Relaxed structures: Fm-3m ScS(100) on C2/m Ni3Sn4(100)

6 cells of ScS(100) on 4 of Ni3Sn4(100), with [001] along [001]; the film is strained by +3.5% and −0.1% in the plane and −0.3% along its normal. The learned potential PET-MAD placed the film on the substrate, for up to three pairs of terminations. DFT then relaxed up to 6 Å on each side of the interface, with the rest of the substrate held and the rest of the film rigid, and the same atoms of each slab alone.

The interface (24 Ni, 30 S, 30 Sc and 32 Sn atoms), relaxed in r2SCAN+rVV10:
116
Lattice="0 5.2005 0 -16.1625 0 0 0 0 38.4" pbc="T T F"
Sn -14.145 0.593 7.63
Sn -10.104 0.593 7.63
Sn -6.063 0.593 7.63
Sn -2.023 0.593 7.63
Sn -12.126 3.583 8.565
Sn -8.085 3.583 8.565
Sn -4.044 3.583 8.565
Sn -0.004 3.583 8.565
Ni -12.125 1.033 9.348
Ni -8.085 1.033 9.348
Ni -4.044 1.033 9.348
Ni -0.004 1.033 9.348
Ni -14.143 4.712 10.081
Ni -10.102 4.712 10.081
Ni -6.061 4.712 10.081
Ni -2.021 4.712 10.081
Sn -14.145 2.146 10.528
Sn -10.104 2.146 10.528
Sn -6.064 2.146 10.528
Sn -2.023 2.146 10.528
Sn -12.123 4.986 11.697
Sn -8.082 4.986 11.697
Sn -4.042 4.986 11.697
Sn -0.001 4.986 11.697
Ni -14.143 3.622 12.574
Ni -10.102 3.622 12.574
Ni -6.062 3.622 12.574
Ni -2.021 3.622 12.574
Sn -12.122 2.242 13.344
Sn -8.042 2.225 13.416
Sn -0.04 2.225 13.416
Sn -4.041 2.214 13.502
Sn -14.19 5.152 14.525
Sn -10.051 5.151 14.524
Sn -6.047 5.064 14.626
Sn -2.033 5.064 14.625
Ni -14.148 2.596 15.002
Ni -10.095 2.595 15.003
Ni -6.069 2.53 15.274
Ni -2.01 2.53 15.274
Ni -12.122 1.12 15.694
Ni -16.139 1.026 15.814
Ni -8.102 1.025 15.813
Ni -4.039 0.968 15.889
Sn -12.12 3.856 16.388
Sn -16.108 3.647 16.584
Sn -8.136 3.644 16.587
Sn -4.039 3.556 16.7
Sn -14.061 1.518 17.331
Sn -10.182 1.508 17.329
Sn -6.176 1.167 17.509
Sn -1.901 1.169 17.51
Ni -15.853 0.146 18.427
Ni -8.382 0.147 18.427
Ni -4.038 0.202 18.414
Ni -12.121 2.569 18.479
Sc -12.106 5.191 19.639
Sc -4.027 2.683 19.881
Sc -14.883 2.659 20.009
Sc -9.326 2.663 19.985
S -14.785 0.032 20.333
S -9.431 0.035 20.34
Sc -6.62 0.121 20.359
Sc -1.436 0.12 20.359
S -6.636 2.735 20.419
S -1.419 2.734 20.419
S -4.027 0.05 20.504
S -12.097 2.676 20.553
Sc -14.85 0.057 22.927
S -12.106 0.062 22.93
Sc -9.357 0.058 22.93
S -14.812 2.658 22.873
S -9.401 2.66 22.876
S -4.024 2.675 22.915
S -6.715 0.082 22.96
Sc -4.033 0.075 22.997
S -1.337 0.082 22.96
Sc -12.117 2.661 22.986
Sc -6.732 2.68 22.971
Sc -1.312 2.68 22.97
S -14.8 0.069 25.554
Sc -12.107 0.069 25.554
S -9.413 0.069 25.554
Sc -6.719 0.069 25.554
S -4.026 0.069 25.554
Sc -1.332 0.069 25.554
Sc -14.8 2.669 25.554
S -12.107 2.669 25.554
Sc -9.413 2.669 25.554
S -6.719 2.669 25.554
Sc -4.026 2.669 25.554
S -1.332 2.669 25.554
S -12.107 0.064 28.088
S -6.72 0.064 28.088
S -1.332 0.064 28.088
S -14.801 2.665 28.088
S -9.413 2.665 28.088
S -4.026 2.665 28.088
Sc -14.798 0.065 28.162
Sc -9.411 0.065 28.162
Sc -4.023 0.065 28.162
Sc -12.104 2.665 28.162
Sc -6.717 2.665 28.162
Sc -1.329 2.665 28.162
Sc -12.107 0.067 30.543
Sc -6.72 0.067 30.543
Sc -1.332 0.067 30.543
Sc -14.801 2.667 30.543
Sc -9.414 2.667 30.543
Sc -4.026 2.667 30.543
S -14.8 0.067 30.831
S -9.413 0.067 30.831
S -4.025 0.067 30.831
S -12.107 2.667 30.831
S -6.719 2.667 30.831
S -1.332 2.667 30.831

The strained slab of Fm-3m ScS(100) alone (30 S and 30 Sc atoms), relaxed in r2SCAN+rVV10:
60
Lattice="0 5.2005 0 -16.1625 0 0 0 0 24" pbc="T T F"
S -14.792 0.034 6.661
S -9.405 0.034 6.661
S -4.017 0.034 6.661
S -12.098 2.634 6.661
S -6.711 2.634 6.661
S -1.323 2.634 6.661
Sc -12.099 0.034 6.996
Sc -6.71 0.034 6.996
Sc -1.323 0.034 6.996
Sc -14.792 2.634 6.996
Sc -9.405 2.634 6.996
Sc -4.018 2.634 6.996
Sc -14.79 0.033 9.33
Sc -9.403 0.033 9.33
Sc -4.018 0.033 9.33
Sc -12.098 2.634 9.33
Sc -6.709 2.634 9.33
Sc -1.322 2.634 9.33
S -12.097 0.034 9.462
S -6.71 0.034 9.462
S -1.323 0.034 9.462
S -14.791 2.634 9.462
S -9.404 2.634 9.462
S -4.016 2.634 9.462
S -14.791 0.035 12.005
Sc -12.097 0.035 12.005
S -9.403 0.035 12.005
Sc -6.71 0.035 12.005
S -4.016 0.035 12.005
Sc -1.322 0.035 12.005
Sc -14.791 2.635 12.005
S -12.097 2.635 12.005
Sc -9.403 2.635 12.005
S -6.71 2.635 12.005
Sc -4.016 2.635 12.005
S -1.322 2.635 12.005
S -12.097 0.031 14.539
S -6.71 0.031 14.539
S -1.322 0.031 14.539
S -14.791 2.631 14.539
S -9.404 2.631 14.539
S -4.016 2.631 14.539
Sc -14.788 0.031 14.613
Sc -9.401 0.031 14.613
Sc -4.013 0.031 14.613
Sc -12.095 2.632 14.613
Sc -6.707 2.632 14.613
Sc -1.32 2.632 14.613
Sc -12.098 0.033 16.994
Sc -6.71 0.033 16.994
Sc -1.323 0.033 16.994
Sc -14.791 2.634 16.994
Sc -9.404 2.634 16.994
Sc -4.016 2.634 16.994
S -14.791 0.033 17.282
S -9.403 0.033 17.282
S -4.016 0.033 17.282
S -12.097 2.633 17.282
S -6.709 2.633 17.282
S -1.322 2.633 17.282

The interface (24 Ni, 30 S, 30 Sc and 32 Sn atoms), relaxed in r2SCAN+rVV10:
116
Lattice="0 5.2005 0 -16.1625 0 0 0 0 38.4" pbc="T T F"
Sn -14.144 3.26 7.339
Sn -10.103 3.26 7.339
Sn -6.062 3.26 7.339
Sn -2.022 3.26 7.339
Ni -12.124 2.052 8.255
Ni -8.083 2.052 8.255
Ni -4.043 2.052 8.255
Ni -0.002 2.052 8.255
Sn -14.142 0.588 8.92
Sn -10.102 0.588 8.92
Sn -6.061 0.588 8.92
Sn -2.021 0.588 8.92
Sn -12.123 3.597 10.136
Sn -8.082 3.597 10.136
Sn -4.042 3.597 10.136
Sn -0.001 3.597 10.136
Ni -12.124 0.982 10.68
Ni -8.083 0.982 10.68
Ni -4.043 0.982 10.68
Ni -0.002 0.982 10.68
Ni -14.143 4.711 11.449
Ni -10.102 4.711 11.449
Ni -6.062 4.711 11.449
Ni -2.021 4.711 11.449
Sn -14.145 2.104 11.964
Sn -10.105 2.104 11.964
Sn -6.064 2.104 11.964
Sn -2.023 2.104 11.964
Sn -12.123 5.027 13.126
Sn -8.071 5.016 13.133
Sn -4.041 4.994 13.128
Sn -0.012 5.016 13.133
Ni -14.148 3.634 13.955
Ni -10.096 3.635 13.954
Ni -6.059 3.623 13.981
Ni -2.022 3.623 13.982
Sn -4.04 2.195 14.749
Sn -16.152 2.249 14.807
Sn -8.091 2.249 14.805
Sn -12.121 2.273 14.78
Sn -14.175 5.067 16.036
Sn -10.065 5.068 16.034
Sn -6.064 5.105 16.071
Sn -2.013 5.103 16.073
Ni -6.037 2.479 16.405
Ni -2.043 2.478 16.407
Ni -14.137 2.514 16.514
Ni -10.102 2.516 16.511
Ni -12.12 0.999 17.066
Ni -16.128 1.002 17.168
Ni -8.111 1.004 17.167
Ni -4.037 0.942 17.351
Sn -4.041 3.506 17.711
Sn -8.012 3.586 17.839
Sn -0.065 3.582 17.84
Sn -12.118 3.606 17.858
Sc -14.056 1.339 18.884
Sc -10.179 1.341 18.881
Sc -4.024 0.819 19.88
S -6.551 0.748 20.566
S -1.495 0.75 20.568
S -9.519 3.275 20.65
Sc -6.868 3.33 20.605
Sc -1.184 3.332 20.614
S -4.021 3.377 20.634
S -12.112 0.841 20.661
S -14.699 3.28 20.65
Sc -12.11 3.464 20.818
Sc -6.722 0.751 23.118
Sc -1.327 0.751 23.12
S -14.803 0.746 23.231
S -9.408 0.745 23.23
Sc -12.106 0.785 23.195
S -4.024 0.762 23.201
Sc -14.799 3.344 23.162
Sc -9.414 3.343 23.16
S -6.727 3.353 23.196
Sc -4.023 3.367 23.226
S -1.321 3.354 23.2
S -12.106 3.384 23.307
Sc -14.8 0.754 25.822
S -12.106 0.754 25.822
Sc -9.412 0.754 25.822
S -6.718 0.754 25.822
Sc -4.025 0.754 25.822
S -1.331 0.754 25.822
S -14.8 3.354 25.822
Sc -12.106 3.354 25.822
S -9.412 3.354 25.822
Sc -6.718 3.354 25.822
S -4.025 3.354 25.822
Sc -1.331 3.354 25.822
S -14.8 0.75 28.355
S -9.412 0.75 28.355
S -4.025 0.75 28.355
Sc -12.103 0.751 28.43
Sc -6.716 0.751 28.43
Sc -1.329 0.751 28.43
Sc -14.797 3.351 28.43
S -12.106 3.35 28.355
Sc -9.41 3.351 28.43
S -6.719 3.35 28.355
Sc -4.022 3.351 28.43
S -1.331 3.35 28.355
Sc -14.8 0.752 30.811
Sc -9.413 0.752 30.811
Sc -4.025 0.752 30.811
Sc -12.107 3.353 30.811
Sc -6.719 3.353 30.811
Sc -1.331 3.353 30.811
S -12.106 0.752 31.099
S -6.718 0.752 31.099
S -1.331 0.752 31.099
S -14.799 3.352 31.099
S -9.412 3.352 31.099
S -4.024 3.352 31.099

The interface (24 Ni, 30 S, 30 Sc and 32 Sn atoms), relaxed in r2SCAN+rVV10:
116
Lattice="0 5.2005 0 -16.1625 0 0 0 0 38.4" pbc="T T F"
Sn -12.124 3.753 7.43
Sn -8.084 3.753 7.43
Sn -4.043 3.753 7.43
Sn -0.003 3.753 7.43
Ni -12.122 1.063 8.215
Ni -8.081 1.063 8.215
Ni -4.041 1.063 8.215
Ni 0 1.063 8.215
Ni -14.144 4.776 8.887
Ni -10.104 4.776 8.887
Ni -6.063 4.776 8.887
Ni -2.022 4.776 8.887
Sn -14.144 2.205 9.182
Sn -10.104 2.205 9.182
Sn -6.063 2.205 9.182
Sn -2.022 2.205 9.182
Sn -12.122 4.99 10.501
Sn -8.082 4.99 10.501
Sn -4.041 4.99 10.501
Sn -0.001 4.99 10.501
Ni -14.142 3.611 11.335
Ni -10.101 3.611 11.335
Ni -6.061 3.611 11.335
Ni -2.02 3.611 11.335
Sn -12.122 2.22 12.142
Sn -8.081 2.22 12.142
Sn -4.041 2.22 12.142
Sn 0 2.22 12.142
Sn -10.153 5.154 13.338
Sn -6.059 5.18 13.327
Sn -1.968 5.153 13.339
Sn -14.143 5.132 13.366
Ni -14.142 2.499 13.778
Ni -10.134 2.528 13.794
Ni -1.989 2.527 13.795
Ni -6.059 2.557 13.793
Ni -8.1 1.116 14.624
Ni -4.02 1.114 14.63
Ni -16.126 1.056 14.72
Ni -12.158 1.057 14.719
Sn -8.111 3.676 15.052
Sn -4.008 3.675 15.057
Sn -16.126 3.622 15.196
Sn -12.158 3.623 15.194
Sn -6.059 1.551 16.322
Sn -10.134 1.39 16.351
Sn -1.986 1.387 16.356
Sn -14.139 1.333 16.514
Ni -8.044 0.045 16.922
Ni -4.078 0.04 16.934
Ni -12.039 5.141 17.221
Ni -0.073 5.142 17.221
Sn -9.912 3.812 17.835
Sn -2.198 3.813 17.838
Sn -6.066 4.025 17.809
Sn -14.137 3.865 17.963
Sc -11.593 0.226 19.747
Sc -0.494 0.219 19.75
Sc -6.033 0.314 20.543
S -14.121 0.415 20.647
S -8.765 0.457 20.569
S -3.305 0.452 20.572
S -11.505 2.881 20.627
S -6.031 2.895 20.592
S -0.573 2.878 20.628
Sc -3.256 3.05 20.598
Sc -8.816 3.057 20.588
Sc -14.12 2.986 20.743
Sc -8.719 0.415 23.139
Sc -3.353 0.413 23.142
Sc -14.117 0.395 23.194
S -11.426 0.387 23.159
S -6.036 0.391 23.157
S -0.646 0.386 23.16
Sc -11.442 2.982 23.178
S -8.739 3.012 23.174
Sc -6.035 2.996 23.155
S -3.333 3.011 23.179
Sc -0.631 2.981 23.179
S -14.118 2.997 23.255
S -14.118 0.393 25.789
Sc -11.424 0.393 25.789
S -8.73 0.393 25.789
Sc -6.037 0.393 25.789
S -3.343 0.393 25.789
Sc -0.649 0.393 25.789
Sc -14.118 2.993 25.789
S -11.424 2.993 25.789
Sc -8.73 2.993 25.789
S -6.037 2.993 25.789
Sc -3.343 2.993 25.789
S -0.649 2.993 25.789
S -11.424 0.388 28.323
S -6.037 0.388 28.323
S -0.649 0.388 28.323
S -14.118 2.989 28.323
S -8.731 2.989 28.323
S -3.343 2.989 28.323
Sc -14.115 0.389 28.397
Sc -8.728 0.389 28.397
Sc -3.34 0.389 28.397
Sc -11.422 2.989 28.397
Sc -6.034 2.989 28.397
Sc -0.647 2.989 28.397
Sc -11.425 0.391 30.778
Sc -6.037 0.391 30.778
Sc -0.65 0.391 30.778
Sc -14.118 2.991 30.778
Sc -8.731 2.991 30.778
Sc -3.343 2.991 30.778
S -14.118 0.391 31.066
S -8.73 0.391 31.066
S -3.343 0.391 31.066
S -11.424 2.991 31.066
S -6.036 2.991 31.066
S -0.649 2.991 31.066
